Relaxed point defects in Zn2LiGaO4 (Pmn21)

Each is one defect in a periodic cell, named by the atoms that it adds and removes. Nearby atoms may have rearranged, and its site needn't be the most stable one. Unless it was free, the lattice is the bulk crystal's, which may come from another functional.

One O vacancy (Ga8Li8O31Zn16, charge +1, atomic moments summing to 0.5 μB), loosely relaxed in r2SCAN:
63
Lattice="6.4156 5.4975 -5.1152 6.4156 -5.4975 -5.1152 -6.4156 5.4975 -5.1152" pbc="T T T"
O 6.415 4.612 -13.397
Zn 4.799 3.657 -12.769
Zn 8.031 3.657 -12.769
Li 3.229 6.413 -12.775
O 3.243 0.81 -10.861
O 9.588 0.81 -10.861
O 6.416 0.937 -10.936
O 4.755 3.695 -10.791
O 8.076 3.696 -10.791
O 1.705 3.775 -10.833
O 3.319 6.372 -10.79
O 1.703 9.182 -10.807
Zn 1.75 1.91 -10.335
Zn 4.819 1.795 -10.218
Zn 8.013 1.795 -10.218
Ga 3.245 4.616 -10.21
Zn 1.649 7.298 -10.231
Li 6.415 4.381 -10.11
O 3.194 -0.929 -8.366
O 9.635 -0.929 -8.366
O 3.201 4.549 -8.359
O 6.415 -0.817 -8.282
Ga -0.001 0.909 -8.342
O -1.564 1.816 -8.323
O 1.562 1.816 -8.322
O -0.001 4.656 -8.275
O -1.532 7.288 -8.259
O 1.531 7.289 -8.259
O 4.879 1.788 -8.245
O 7.951 1.787 -8.245
O 6.415 4.667 -8.18
Zn 4.822 -1.781 -7.693
Zn 8.008 -1.78 -7.693
Li 3.186 0.916 -7.659
Ga 6.415 0.923 -7.653
Zn -1.584 3.685 -7.659
Zn 1.583 3.686 -7.659
Zn 4.794 3.659 -7.658
Zn 8.037 3.659 -7.658
Ga 0 6.41 -7.679
Li 3.186 6.391 -7.695
O 6.416 0.965 -5.797
O 4.711 -1.722 -5.718
O 3.098 0.876 -5.675
O -1.658 3.68 -5.683
O 1.659 3.68 -5.684
O 4.714 3.685 -5.692
O 6.416 -4.537 -5.614
Zn 4.666 -3.588 -5.221
Li 6.416 4.427 -5.168
Ga 3.171 -0.881 -5.095
Li 6.415 -0.888 -5.121
Zn -1.49 1.831 -5.057
Zn 1.49 1.832 -5.057
Zn 4.767 1.801 -5.115
Ga -3.195 4.569 -5.107
Li 0 4.598 -5.129
Ga 3.195 4.569 -5.107
O 3.214 -0.949 -3.244
O -1.503 1.794 -3.06
O 1.503 1.794 -3.06
Li 3.229 0.893 -2.58
Ga 0 0.903 -2.423

One Ga vacancy (Ga7Li8O32Zn16, charge -3), relaxed in r2SCAN:
63
Lattice="6.4156 5.4975 -5.1152 6.4156 -5.4975 -5.1152 -6.4156 5.4975 -5.1152" pbc="T T T"
O 6.417 4.481 -13.603
Zn 4.887 3.809 -12.807
Zn 7.948 3.809 -12.808
O 6.418 0.967 -10.892
O 3.199 0.822 -10.845
O 9.638 0.822 -10.845
O 1.652 3.723 -10.804
O 4.705 3.694 -10.813
O 8.133 3.693 -10.814
O 3.162 6.33 -10.843
O 1.74 9.173 -10.837
Zn 1.494 1.751 -10.166
Zn 4.756 1.817 -10.234
Zn 8.081 1.816 -10.234
Li 6.417 4.513 -10.207
Li 0.002 4.594 -10.217
Ga 3.182 4.583 -10.219
Zn 1.614 7.341 -10.165
O 3.239 -0.943 -8.368
O 9.596 -0.944 -8.367
O 3.214 4.626 -8.369
O 6.417 -0.838 -8.257
O 4.906 1.775 -8.262
O 7.929 1.775 -8.262
O -1.779 1.883 -8.317
O 1.784 1.884 -8.317
O 0.001 4.715 -8.256
O 6.417 4.535 -8.199
O -1.547 7.297 -8.206
O 1.55 7.296 -8.207
Li 3.2 0.911 -7.698
Ga 6.417 0.908 -7.65
Li 9.635 0.911 -7.698
Zn -1.565 3.628 -7.717
Zn 1.568 3.629 -7.717
Zn 4.764 3.658 -7.683
Zn 8.071 3.658 -7.683
Li -3.213 6.434 -7.663
Li 3.217 6.434 -7.663
Zn 4.82 -1.851 -7.647
Zn 8.015 -1.852 -7.646
Ga 0.002 6.454 -7.639
O 6.418 0.967 -5.79
O 4.769 -1.775 -5.689
O 3.259 0.833 -5.728
O -1.656 3.728 -5.71
O 1.66 3.729 -5.71
O 4.681 3.676 -5.721
Zn -1.621 1.814 -5.226
Zn 1.627 1.815 -5.227
Li 6.418 4.631 -5.216
Zn 4.927 -3.746 -5.053
Ga 3.239 -0.913 -5.104
O 0.003 0.859 -5.07
Ga -3.187 4.59 -5.104
Li 0.002 4.584 -5.118
Ga 3.192 4.59 -5.104
Zn 4.807 1.844 -5.049
O 3.204 -0.872 -3.254
O -1.627 1.829 -3.154
O 1.631 1.83 -3.156
Ga 0.003 0.916 -2.902
O 0.003 0.974 -0.927

One Ga vacancy (Ga7Li8O32Zn16, charge -2, atomic moments summing to 0.9 μB), relaxed in r2SCAN:
63
Lattice="6.4156 5.4975 -5.1152 6.4156 -5.4975 -5.1152 -6.4156 5.4975 -5.1152" pbc="T T T"
O 6.417 4.52 -13.562
Zn 4.872 3.777 -12.807
Zn 7.962 3.777 -12.808
Li 3.233 6.396 -12.807
O 6.418 0.959 -10.897
O 3.204 0.828 -10.835
O 9.632 0.828 -10.835
O 1.661 3.717 -10.797
O 4.714 3.696 -10.82
O 8.123 3.696 -10.821
O 3.177 6.331 -10.841
O 1.724 9.182 -10.819
Zn 1.515 1.761 -10.235
Zn 4.772 1.822 -10.23
Zn 8.063 1.822 -10.23
Li 6.418 4.528 -10.21
Li 0.002 4.595 -10.223
Ga 3.195 4.585 -10.223
Zn 1.615 7.332 -10.185
O 3.231 -0.94 -8.365
O 9.603 -0.941 -8.365
O -1.722 1.875 -8.352
O 1.724 1.873 -8.351
O 3.204 4.593 -8.366
O 6.417 -0.835 -8.261
O 4.891 1.779 -8.256
O 7.943 1.779 -8.256
O 0.001 4.702 -8.255
O 6.417 4.542 -8.202
O -1.533 7.307 -8.219
O 1.538 7.306 -8.219
Li 3.187 0.898 -7.691
Ga 6.417 0.913 -7.658
Zn -1.569 3.636 -7.715
Zn 1.572 3.636 -7.715
Zn 4.781 3.664 -7.668
Zn 8.054 3.664 -7.669
Li -3.2 6.428 -7.662
Li 3.204 6.427 -7.662
Zn 4.822 -1.839 -7.647
Zn 8.013 -1.84 -7.647
Ga 0.002 6.444 -7.641
O 6.418 0.962 -5.797
O 4.76 -1.78 -5.682
O 3.246 0.834 -5.726
O -1.665 3.72 -5.721
O 1.671 3.72 -5.721
O 4.698 3.686 -5.703
Zn -1.627 1.824 -5.181
Zn 1.633 1.824 -5.181
Li 6.418 4.644 -5.215
Zn 4.905 -3.736 -5.119
Ga 3.226 -0.913 -5.108
O 0.004 0.876 -5.058
Zn 4.806 1.835 -5.07
Ga -3.19 4.589 -5.102
Li 0.002 4.577 -5.122
Ga 3.194 4.589 -5.102
O 3.215 -0.903 -3.251
O -1.634 1.829 -3.128
O 1.638 1.829 -3.127
Ga 0.002 0.919 -2.905
O 0.002 0.974 -0.923

One interstitial O atom (Ga8Li8O33Zn16, charge -1, atomic moments summing to 0.9 μB), loosely relaxed in r2SCAN:
65
Lattice="6.4156 5.4975 -5.1152 6.4156 -5.4975 -5.1152 -6.4156 5.4975 -5.1152" pbc="T T T"
O 6.362 4.621 -13.434
Zn 4.791 3.599 -12.844
Zn 7.984 3.739 -12.791
O 3.208 0.82 -10.859
O 6.383 0.966 -10.923
O 1.606 3.752 -10.915
O 4.811 3.753 -10.916
O 9.623 0.868 -10.8
O 8.097 3.71 -10.812
O 3.208 6.274 -10.823
O 1.688 9.172 -10.81
Zn 8 1.823 -10.218
Ga 3.208 4.487 -10.212
Li 0.002 4.569 -10.222
Li 6.413 4.57 -10.222
Zn 1.662 7.29 -10.188
Zn 1.643 1.876 -10.145
Zn 4.773 1.876 -10.145
O 3.211 2.866 -9.075
O 9.623 -0.981 -8.43
O 3.207 -0.927 -8.377
O 6.469 -0.878 -8.318
O 3.204 4.885 -8.282
O -1.536 7.229 -8.319
O 1.316 1.703 -8.168
O 5.099 1.699 -8.167
O -1.623 1.773 -8.243
O 8.038 1.773 -8.243
O 0.018 4.638 -8.249
O 6.394 4.638 -8.249
O 1.505 7.342 -8.22
Li 3.207 1.015 -7.759
Zn 8.04 -1.9 -7.728
Zn 4.846 -1.759 -7.675
Li 9.623 0.847 -7.672
Zn 1.661 3.622 -7.749
Zn 4.752 3.62 -7.749
Zn -1.589 3.657 -7.673
Zn 8.002 3.657 -7.673
Ga -0.003 6.399 -7.665
Ga -0.158 0.828 -7.613
Ga 6.574 0.827 -7.613
Li 3.207 6.624 -7.593
O 6.448 -4.532 -5.808
O 3.208 0.835 -5.751
O -0.061 0.9 -5.759
O 6.478 0.899 -5.758
O 1.689 3.693 -5.755
O 4.727 3.693 -5.755
O 4.734 -1.787 -5.697
O -1.687 3.675 -5.694
Zn 1.586 1.805 -5.193
Zn 4.83 1.805 -5.193
Li 0 4.582 -5.16
Ga 3.208 4.588 -5.17
Li 6.415 4.582 -5.161
Zn 4.831 -3.674 -5.103
Ga 3.207 -0.902 -5.114
Zn -1.662 1.793 -5.073
Ga -3.208 4.585 -5.124
O 3.207 -0.959 -3.257
O 1.535 1.73 -3.204
O -1.507 1.844 -3.105
Ga 0.001 0.901 -2.55
Li 3.207 0.885 -2.586

One interstitial Zn atom (Ga8Li8O32Zn17, charge +2), loosely relaxed in r2SCAN:
65
Lattice="6.4156 5.4975 -5.1152 6.4156 -5.4975 -5.1152 -6.4156 5.4975 -5.1152" pbc="T T T"
O 6.438 4.642 -13.415
Zn 7.989 3.629 -12.796
Zn 4.87 3.66 -12.822
Li 3.233 6.422 -12.775
O 1.665 9.31 -10.875
O 9.629 0.797 -10.827
O 3.219 0.91 -10.823
O 4.843 3.659 -10.834
O 8.097 3.668 -10.833
O 1.696 3.805 -10.785
O 3.202 6.337 -10.799
O 6.427 0.943 -10.742
Ga 3.396 4.572 -10.28
Zn 1.697 7.516 -10.311
Zn 1.606 1.845 -10.212
Zn 8.097 1.823 -10.176
Li 6.466 4.577 -10.242
Zn 4.79 1.826 -10.121
Zn 1.039 5.214 -9.509
O 3.136 -0.945 -8.408
O 3.125 4.526 -8.417
O 9.668 -0.92 -8.307
O 6.374 4.661 -8.282
O 1.46 7.167 -8.313
O -1.511 1.779 -8.245
O 1.543 1.783 -8.248
O 4.884 1.798 -8.159
O 7.973 1.803 -8.199
O -1.533 7.263 -8.219
O 6.384 -0.883 -8.086
O 0.049 4.657 -7.994
Zn 4.666 -1.922 -7.8
Zn 8.083 -1.864 -7.771
Ga 0.017 0.884 -7.675
Li 3.202 0.877 -7.659
Ga 6.44 0.938 -7.683
Zn -1.627 3.633 -7.655
Zn 7.998 3.727 -7.738
Li 3.207 6.374 -7.666
Zn 4.8 3.7 -7.633
Zn 1.673 3.532 -7.455
Ga -0.076 6.462 -7.443
Li 6.26 -1.131 -6.162
O 6.425 -4.515 -5.805
O 4.657 -1.876 -5.792
O 0.019 0.922 -5.819
O 6.492 0.864 -5.755
O 3.24 0.816 -5.706
O -1.694 3.721 -5.672
O 4.752 3.671 -5.667
O 1.702 3.668 -5.536
Zn 4.796 -3.702 -5.098
Ga 3.209 -0.938 -5.133
Zn 1.634 1.74 -5.074
Zn -1.571 1.826 -5.147
Zn 4.819 1.788 -5.085
Ga 3.252 4.576 -5.052
Li 6.412 4.627 -5.137
Ga -3.214 4.654 -5.143
Li -0.004 4.55 -5.043
O 3.232 -0.952 -3.275
O -1.554 1.725 -3.178
O 1.532 1.763 -3.103
Li 3.204 0.896 -2.559
Ga -0.015 0.904 -2.54

One interstitial Ga atom (Ga9Li8O32Zn16, charge +3), loosely relaxed in r2SCAN:
65
Lattice="6.4156 5.4975 -5.1152 6.4156 -5.4975 -5.1152 -6.4156 5.4975 -5.1152" pbc="T T T"
O 6.45 4.627 -13.435
Zn 4.887 3.637 -12.87
Zn 8.008 3.648 -12.803
Li 3.205 6.42 -12.763
O 4.928 3.608 -10.865
O 1.657 9.437 -10.931
O 9.614 0.773 -10.808
O 6.438 0.881 -10.777
O 3.239 0.956 -10.814
O 8.087 3.636 -10.849
O 1.706 3.857 -10.717
O 3.07 6.291 -10.681
Zn 1.619 7.685 -10.39
Ga 3.493 4.497 -10.336
Zn 1.6 1.843 -10.202
Zn 8.078 1.798 -10.164
Li 6.487 4.576 -10.247
Zn 4.84 1.785 -10.09
Ga 1.369 5.38 -9.459
O 3.05 4.565 -8.468
O 3.15 -0.967 -8.445
O 1.458 7.092 -8.383
O 9.66 -0.935 -8.272
O 6.328 4.674 -8.291
O -1.528 1.766 -8.224
O 1.533 1.759 -8.244
O 7.955 1.815 -8.174
O 0.132 4.681 -8.21
O -1.546 7.243 -8.236
O 4.898 1.794 -8.127
O 6.386 -0.884 -8.033
Zn 4.679 -1.909 -7.767
Zn 7.982 3.761 -7.794
Zn 8.063 -1.871 -7.736
Ga 0.002 0.865 -7.671
Li 3.201 0.86 -7.671
Zn -1.597 3.647 -7.722
Ga 6.447 0.92 -7.624
Zn 4.789 3.696 -7.609
Li 3.264 6.409 -7.614
Ga -0.109 6.426 -7.468
Zn 1.643 3.486 -7.438
Li 6.252 -1.169 -5.982
O 6.411 -4.472 -5.811
O 4.623 -1.899 -5.78
O -0.028 0.915 -5.815
O 3.217 0.806 -5.723
O 6.563 0.84 -5.669
O -1.69 3.723 -5.738
O 4.733 3.653 -5.655
O 1.682 3.657 -5.538
Zn -1.616 1.839 -5.15
Ga -3.18 4.689 -5.176
Li 6.389 4.681 -5.153
Zn 4.768 -3.718 -5.077
Ga 3.188 -0.945 -5.142
Zn 1.606 1.722 -5.073
Zn 4.798 1.754 -5.092
Li -0.007 4.52 -5.009
Ga 3.23 4.556 -5.025
O 3.236 -0.94 -3.287
O -1.562 1.746 -3.191
O 1.525 1.766 -3.103
Li 3.191 0.905 -2.558
Ga -0.03 0.921 -2.544

One interstitial Ga atom (Ga9Li8O32Zn16, charge +1), loosely relaxed in r2SCAN:
65
Lattice="6.4156 5.4975 -5.1152 6.4156 -5.4975 -5.1152 -6.4156 5.4975 -5.1152" pbc="T T T"
O 6.523 4.732 -13.416
Zn 4.878 3.815 -12.926
Zn 8.04 3.647 -12.833
O 6.389 0.946 -10.985
O 1.636 3.79 -10.951
Zn 1.744 1.824 -10.87
Zn 4.674 1.825 -10.854
O 8.086 3.681 -10.864
O 4.78 3.79 -10.946
O 9.624 0.9 -10.829
O 3.208 6.348 -10.844
O 1.65 9.163 -10.783
Ga 3.207 4.585 -10.357
Li 6.432 4.562 -10.264
Zn 7.969 1.819 -10.23
Zn 1.615 7.293 -10.238
Li 0.069 10.148 -10.214
Ga 3.2 2.227 -8.897
O 3.207 -0.896 -8.412
O 3.205 4.31 -8.426
O 6.306 -0.765 -8.303
O 9.624 -0.828 -8.329
O -1.414 1.79 -8.259
O 7.828 1.79 -8.26
O -0.021 4.671 -8.301
O 6.435 4.67 -8.302
O 1.583 7.261 -8.264
O -1.492 7.372 -8.224
Zn 7.951 -1.679 -7.815
Zn 4.789 -1.851 -7.717
Li 9.623 1.007 -7.691
O 1.722 1.842 -7.737
O 4.692 1.84 -7.747
Ga 0.027 6.429 -7.739
Li 3.206 6.423 -7.665
Ga 0.085 0.929 -7.598
Ga 6.33 0.93 -7.599
Zn -1.571 3.649 -7.624
Zn 7.984 3.649 -7.624
Zn 1.475 3.82 -7.481
Zn 4.937 3.816 -7.486
Li 3.21 0.589 -7.194
O -3.204 6.078 -6.185
O 6.442 -4.553 -5.871
O 4.745 -1.817 -5.748
O 0.002 0.919 -5.741
O 6.414 0.92 -5.743
O -1.649 3.665 -5.668
O 1.659 3.799 -5.554
O 4.758 3.798 -5.559
O 3.209 0.776 -5.351
Ga -3.208 4.551 -5.169
Zn 4.864 -3.678 -5.114
Ga 3.208 -1.056 -5.067
Li 6.399 -0.934 -5.149
Zn -1.615 1.795 -5.123
Zn 1.597 1.865 -5.123
Zn 4.821 1.866 -5.124
Li -0.069 4.651 -5.099
Ga 3.21 4.682 -5.053
O 3.207 -1.158 -3.251
O -1.586 1.764 -3.149
O 1.491 1.874 -3.105
Li 3.21 0.8 -2.969
Ga -0.031 0.93 -2.625

One interstitial Ga atom (Ga9Li8O32Zn16, charge +2, atomic moments summing to 0.6 μB), loosely relaxed in r2SCAN:
65
Lattice="6.4156 5.4975 -5.1152 6.4156 -5.4975 -5.1152 -6.4156 5.4975 -5.1152" pbc="T T T"
O 6.45 4.635 -13.441
Zn 4.886 3.644 -12.87
Zn 7.999 3.636 -12.798
Li 3.212 6.42 -12.773
O 4.929 3.613 -10.868
O 1.658 9.413 -10.923
O 9.614 0.78 -10.821
O 3.232 0.941 -10.82
O 6.429 0.878 -10.752
O 8.088 3.647 -10.838
O 1.707 3.838 -10.733
O 3.119 6.306 -10.73
Zn 1.647 7.646 -10.388
Ga 3.487 4.513 -10.338
Zn 1.6 1.841 -10.203
Zn 8.074 1.802 -10.17
Li 6.487 4.579 -10.246
Zn 4.823 1.796 -10.095
Ga 1.331 5.361 -9.448
O 3.056 4.57 -8.464
O 3.145 -0.957 -8.43
O 1.452 7.107 -8.357
O 9.661 -0.925 -8.285
O 6.338 4.671 -8.294
O -1.528 1.771 -8.229
O 1.535 1.761 -8.241
O 7.961 1.809 -8.182
O 0.108 4.678 -8.168
O -1.558 7.247 -8.233
O 4.886 1.797 -8.133
O 6.386 -0.887 -8.048
Zn 4.678 -1.909 -7.774
Zn 7.986 3.751 -7.787
Zn 8.072 -1.869 -7.733
Ga 0.002 0.869 -7.671
Li 3.198 0.863 -7.668
Zn -1.603 3.648 -7.703
Ga 6.441 0.925 -7.639
Zn 4.786 3.701 -7.614
Li 3.253 6.409 -7.626
Zn 1.648 3.494 -7.439
Ga -0.12 6.439 -7.449
Li 6.253 -1.147 -6.01
O 6.411 -4.492 -5.807
O 4.632 -1.896 -5.782
O -0.014 0.91 -5.814
O 3.22 0.807 -5.725
O 6.539 0.834 -5.687
O -1.684 3.724 -5.716
O 4.741 3.661 -5.654
O 1.683 3.657 -5.533
Ga -3.186 4.677 -5.164
Li 6.396 4.667 -5.153
Zn 4.772 -3.717 -5.082
Ga 3.196 -0.943 -5.139
Zn 1.613 1.724 -5.071
Zn -1.606 1.833 -5.149
Zn 4.805 1.759 -5.094
Li -0.004 4.523 -5.004
Ga 3.233 4.562 -5.036
O 3.236 -0.936 -3.282
O -1.561 1.741 -3.184
O 1.526 1.764 -3.102
Li 3.188 0.902 -2.557
Ga -0.027 0.915 -2.543

O in place of one Li atom (Ga8Li7O33Zn16, charge +1), loosely relaxed in r2SCAN:
64
Lattice="6.4156 5.4975 -5.1152 6.4156 -5.4975 -5.1152 -6.4156 5.4975 -5.1152" pbc="T T T"
O 6.421 4.651 -13.393
Zn 7.998 3.648 -12.804
Zn 4.802 3.692 -12.8
O 6.416 0.916 -10.947
O 1.857 3.587 -10.873
O 3.222 0.784 -10.822
O 9.646 0.877 -10.842
O 4.811 3.701 -10.824
O 8.134 3.681 -10.827
O 3.228 6.311 -10.841
O 1.684 9.16 -10.778
Zn 4.789 1.819 -10.266
Zn 1.637 1.803 -10.225
Zn 8.019 1.8 -10.245
Ga 3.257 4.557 -10.243
Li 6.428 4.568 -10.24
Zn 1.638 7.26 -10.23
O 9.623 -0.934 -8.415
O 3.21 4.562 -8.382
O 3.221 -0.966 -8.317
O 6.444 -0.84 -8.283
O 1.527 1.77 -8.252
O 4.875 1.783 -8.29
O 7.946 1.79 -8.274
O 6.417 4.652 -8.277
O -1.554 7.292 -8.26
O 1.506 7.252 -8.261
O -1.525 1.781 -8.244
O -0.095 4.593 -8.204
Zn 4.876 -1.826 -7.826
Zn 1.609 3.653 -7.752
Zn 8.04 -1.826 -7.654
Li 3.207 0.912 -7.683
Ga 6.409 0.914 -7.727
Li 9.612 0.884 -7.689
Zn 4.814 3.662 -7.697
Li -3.227 6.425 -7.651
Ga -0.039 6.418 -7.681
Li 3.202 6.397 -7.689
Ga 0.012 0.89 -7.649
Zn -1.698 3.609 -7.576
Zn 7.97 3.651 -7.629
O 6.394 1.073 -5.88
O 6.443 -4.579 -5.812
O 0.011 0.926 -5.797
O 1.667 3.743 -5.771
O 3.189 0.87 -5.715
O 4.728 3.729 -5.724
O -1.68 3.667 -5.625
O 4.814 -1.653 -5.546
Ga 3.196 4.601 -5.151
Zn 4.86 -3.817 -5.06
Zn -1.602 1.767 -5.09
Zn 1.586 1.886 -5.135
Zn 4.776 1.868 -5.11
Ga -3.22 4.562 -5.073
Li 0.009 4.58 -5.148
Li 6.422 4.552 -5.125
Ga 3.07 -0.805 -5.022
O 5.738 -0.756 -4.977
O 3.175 -0.948 -3.203
O 1.522 1.792 -3.17
O -1.527 1.788 -3.092
Ga 0.023 0.896 -2.554

O in place of one Li atom (Ga8Li7O33Zn16, charge +3), loosely relaxed in r2SCAN:
64
Lattice="6.4156 5.4975 -5.1152 6.4156 -5.4975 -5.1152 -6.4156 5.4975 -5.1152" pbc="T T T"
O 6.418 4.65 -13.383
Zn 4.804 3.73 -12.788
Zn 8.032 3.73 -12.785
O 6.418 0.898 -10.937
O 1.838 3.612 -10.875
O 3.233 0.834 -10.819
O 9.608 0.838 -10.821
O 4.753 3.658 -10.823
O 8.086 3.658 -10.82
O 3.24 6.335 -10.838
O 1.701 9.202 -10.82
Zn 1.616 1.782 -10.269
Zn 4.809 1.804 -10.198
Zn 8.029 1.802 -10.198
Ga 3.271 4.604 -10.218
Li 6.419 4.596 -10.247
Zn 1.71 7.355 -10.221
O -0.05 4.768 -9.919
O -0.004 4.779 -8.611
O 3.237 -0.946 -8.364
O 9.603 -0.944 -8.373
O 3.224 4.571 -8.367
O 6.42 -0.874 -8.26
O -1.519 1.78 -8.295
O 1.525 1.778 -8.295
O 6.418 4.666 -8.299
O -1.557 7.324 -8.259
O 1.556 7.321 -8.257
O 4.913 1.774 -8.214
O 7.928 1.776 -8.214
Zn 4.828 -1.833 -7.674
Zn 8.016 -1.834 -7.68
Ga 0.003 0.907 -7.673
Li 3.214 0.892 -7.688
Ga 6.421 0.867 -7.663
Li 9.625 0.89 -7.689
Zn 4.858 3.683 -7.677
Zn 7.979 3.685 -7.674
Li 3.224 6.422 -7.67
Zn -1.798 3.54 -7.631
Zn 1.795 3.543 -7.64
Ga -0.002 6.64 -7.628
O 6.421 -4.579 -5.812
O 0.003 0.946 -5.824
O 4.596 -1.877 -5.742
O 3.185 0.84 -5.721
O 6.427 0.986 -5.718
O -1.654 3.71 -5.724
O 1.66 3.712 -5.73
O 4.724 3.705 -5.707
Zn 4.811 -3.719 -5.151
Ga 3.145 -0.889 -5.099
Zn -1.58 1.82 -5.1
Zn 1.587 1.822 -5.104
Zn 4.718 1.858 -5.109
Ga -3.189 4.584 -5.109
Li 0.003 4.554 -5.129
Ga 3.197 4.585 -5.117
Li 6.419 4.57 -5.127
O 3.196 -0.925 -3.249
O -1.52 1.802 -3.137
O 1.525 1.801 -3.142
Ga 0.003 0.905 -2.558
Li 3.194 0.926 -2.554

O in place of one Li atom (Ga8Li7O33Zn16, charge -1), loosely relaxed in r2SCAN:
64
Lattice="6.4156 5.4975 -5.1152 6.4156 -5.4975 -5.1152 -6.4156 5.4975 -5.1152" pbc="T T T"
O 6.443 4.66 -13.378
Zn 4.836 3.687 -12.782
Zn 8.071 3.727 -12.751
Li 3.204 6.405 -12.783
O 6.433 1.045 -10.876
O 1.818 3.628 -10.855
O 9.589 0.772 -10.847
O 3.227 0.861 -10.828
O 4.788 3.743 -10.811
O 8.105 3.776 -10.774
O 3.215 6.333 -10.829
O 1.694 9.213 -10.781
Zn 1.61 1.831 -10.223
Zn 4.795 1.867 -10.223
Zn 8.077 1.882 -10.245
Ga 3.229 4.584 -10.224
Li 6.425 4.594 -10.216
Zn 1.645 7.32 -10.186
Li 0.024 10.029 -10.223
O 3.237 -0.915 -8.411
O 9.635 -0.938 -8.353
O 3.241 4.551 -8.365
O 6.446 -0.81 -8.326
O -1.525 1.766 -8.254
O 4.886 1.794 -8.259
O 7.985 1.791 -8.282
O 6.407 4.639 -8.256
O 1.544 1.782 -8.247
O -1.514 7.301 -8.241
O 1.567 7.34 -8.212
O 0.07 4.702 -7.971
Zn 4.875 -1.83 -7.868
Zn -1.566 3.717 -7.818
Ga 0.018 0.91 -7.663
Li 3.23 0.91 -7.687
Ga 6.44 0.931 -7.68
Zn 1.633 3.671 -7.683
Li 3.22 6.396 -7.686
Zn 8.003 -1.804 -7.645
Zn 7.979 3.637 -7.623
Zn 4.823 3.656 -7.633
Li -3.207 6.442 -7.647
Ga 0.032 6.465 -7.621
O 4.415 -2.188 -5.991
O 6.464 1.191 -5.885
O 6.451 -4.614 -5.815
O 0.006 0.929 -5.812
O 3.202 0.858 -5.722
O -1.677 3.699 -5.74
O 1.682 3.665 -5.681
O 4.733 3.702 -5.665
Zn -1.609 1.832 -5.176
Ga -3.185 4.603 -5.161
Li 0.018 4.627 -5.227
Zn 4.815 -3.888 -5.083
Zn 1.605 1.808 -5.106
Zn 4.832 1.777 -5.107
Ga 3.187 4.541 -5.09
O 5.133 -1.246 -4.979
Ga 3.22 -0.848 -5.015
O 3.125 -0.905 -3.157
O -1.508 1.752 -3.196
O 1.522 1.8 -3.137
Ga 0.011 0.893 -2.56

O in place of one Li atom (Ga8Li7O33Zn16, charge -3), loosely relaxed in r2SCAN:
64
Lattice="6.4156 5.4975 -5.1152 6.4156 -5.4975 -5.1152 -6.4156 5.4975 -5.1152" pbc="T T T"
O 6.38 4.602 -13.397
Zn 8.001 3.609 -12.867
Zn 4.718 3.681 -12.784
Li 3.132 6.389 -12.695
O 6.39 0.979 -10.984
O 8.057 3.769 -10.879
O 3.295 0.687 -10.845
O 9.505 0.89 -10.84
O 2.191 3.238 -10.816
O 4.896 3.735 -10.819
O 3.361 6.291 -10.743
O 1.856 9.138 -10.716
Zn 1.497 7.089 -10.36
Zn 4.767 1.851 -10.259
Zn 7.938 1.915 -10.256
Zn 1.655 1.565 -10.162
Ga 3.292 4.529 -10.19
Li 6.458 4.593 -10.179
O 6.308 -0.824 -8.46
O 3.232 -0.99 -8.308
O 9.507 -0.916 -8.285
O 4.818 1.699 -8.33
O 7.954 1.8 -8.338
O 3.27 4.493 -8.321
O 1.489 7.231 -8.337
O -1.567 7.278 -8.273
O -1.545 1.713 -8.233
O 1.519 1.699 -8.197
O 6.424 4.641 -8.218
O -0.017 4.597 -8.142
Zn -1.627 3.625 -7.722
Zn 1.615 3.633 -7.736
Ga -0.032 6.367 -7.716
Li 3.193 6.359 -7.692
Zn 4.899 -1.804 -7.586
Ga -0.022 0.836 -7.624
Li 3.218 0.861 -7.649
Ga 6.429 0.91 -7.557
Zn 4.891 3.529 -7.512
Zn 7.967 3.592 -7.531
Zn 7.825 -1.582 -7.347
O 7.251 -0.03 -6.163
O 6.235 2.297 -6.218
O 6.405 -4.667 -5.757
O 0.056 0.909 -5.772
O 4.596 -1.929 -5.683
O 3.214 0.844 -5.661
O -1.593 3.608 -5.728
O 1.59 3.69 -5.727
O 4.495 3.898 -5.581
Li 6.385 4.339 -5.175
Li -0.035 4.608 -5.221
Zn 4.773 -3.774 -5.105
Ga 3.185 -0.93 -5.095
Zn 4.728 1.968 -5.109
Zn -1.535 1.791 -5.029
Zn 1.611 1.865 -5.031
Ga -3.061 4.488 -5.047
Ga 2.98 4.684 -5.013
O 3.155 -0.975 -3.237
O -1.522 1.772 -3.057
O 1.488 1.842 -3.081
Ga 0.018 0.889 -2.503
Li 3.158 0.914 -2.536
